Relaxed structures from a DFT study of atomic H adsorbed on bare InAs(110)

They can include metastable forms and reference structures, such as a clean host or a free molecule. Learned potentials proposed many of the starting structures, and made any amorphous part.

A slab (As30HIn30, net moment 1 μB), relaxed in r2SCAN+rVV10 with the first 24 atoms held:
61
Lattice="12.9027 0 0 0 12.1648 0 0 0 26" pbc="T T F"
As 2.15 1.718 5.001
As 6.451 1.719 5
As 10.752 1.718 5.001
As 2.151 7.801 5
As 6.451 7.801 5
As 10.752 7.801 5
In 0 0.429 5.724
In 4.301 0.43 5.723
In 8.601 0.43 5.723
In 0 6.512 5.723
In 4.301 6.512 5.723
In 8.602 6.512 5.723
In 2.15 3.001 7.326
In 6.451 3 7.326
In 10.753 3.001 7.326
In 2.151 9.083 7.326
In 6.451 9.083 7.326
In 10.752 9.083 7.326
As 0 4.536 7.421
As 4.301 4.535 7.42
As 8.602 4.535 7.42
As 0 10.617 7.421
As 4.301 10.618 7.421
As 8.602 10.618 7.421
As 2.155 7.604 9.531
In -0.001 0.004 9.565
As 2.155 1.55 9.569
As 6.463 1.544 9.557
As 10.741 1.541 9.555
In 4.318 6.064 9.587
In 8.598 6.072 9.574
In 12.888 6.083 9.556
As 6.452 7.626 9.56
As 10.745 7.634 9.57
In 8.6 12.144 9.573
In 4.31 12.163 9.568
As 12.901 4.491 11.667
As 8.586 4.551 11.733
In 2.162 9.136 11.677
As 4.325 10.622 11.725
As 8.562 10.6 11.716
As 12.895 10.632 11.722
In 2.213 3.016 11.8
In 6.413 3.015 11.774
In 10.723 2.996 11.779
As 4.313 4.599 11.759
In 6.423 9.003 11.831
In 10.736 9.108 11.792
In 8.589 0.431 13.39
In 4.308 0.451 13.411
In 12.901 0.468 13.396
In 12.724 6.429 13.364
In 8.594 6.532 13.439
As 2.228 7.416 13.713
In 4.602 5.994 14.034
As 2.154 1.735 14.13
As 6.455 1.745 14.115
As 10.737 1.729 14.114
As 10.738 7.841 14.15
As 6.505 7.852 14.199
H 1.993 8.388 14.851

A slab (As30HIn30, net moment 1 μB), relaxed in r2SCAN+rVV10 with the first 24 atoms held:
61
Lattice="12.9027 0 0 0 12.1648 0 0 0 26" pbc="T T F"
As 2.15 1.718 5.001
As 6.451 1.719 5
As 10.752 1.718 5.001
As 2.151 7.801 5
As 6.451 7.801 5
As 10.752 7.801 5
In 0 0.429 5.724
In 4.301 0.43 5.723
In 8.601 0.43 5.723
In 0 6.512 5.723
In 4.301 6.512 5.723
In 8.602 6.512 5.723
In 2.15 3.001 7.326
In 6.451 3 7.326
In 10.753 3.001 7.326
In 2.151 9.083 7.326
In 6.451 9.083 7.326
In 10.752 9.083 7.326
As 0 4.536 7.421
As 4.301 4.535 7.42
As 8.602 4.535 7.42
As 0 10.617 7.421
As 4.301 10.618 7.421
As 8.602 10.618 7.421
As 6.448 1.52 9.527
As 2.145 1.543 9.554
As 10.757 1.547 9.566
In 0.004 6.061 9.574
In 4.292 6.083 9.565
In 8.596 6.08 9.567
As 2.142 7.632 9.559
As 6.446 7.636 9.57
As 10.759 7.616 9.553
In 0.001 12.151 9.575
In 4.282 12.155 9.582
In 8.615 12.159 9.56
In 6.422 3.04 11.698
As 0.035 4.509 11.71
As 4.271 4.544 11.718
As 8.597 4.531 11.716
As 0.013 10.623 11.73
As 8.609 10.569 11.67
As 4.299 10.688 11.745
In 2.177 2.923 11.825
In 10.763 3.017 11.789
In 2.187 9.097 11.786
In 6.396 9.097 11.808
In 10.782 9.064 11.783
In 0.008 0.438 13.437
In 8.749 0.355 13.373
In 0.012 6.503 13.385
In 4.295 6.531 13.413
In 8.595 6.532 13.39
As 6.349 1.321 13.693
In 4.009 12.079 14
As 10.765 1.749 14.143
As 2.142 7.817 14.118
As 6.45 7.811 14.133
As 10.762 7.79 14.111
As 2.126 1.733 14.164
H 4.235 11.04 15.366
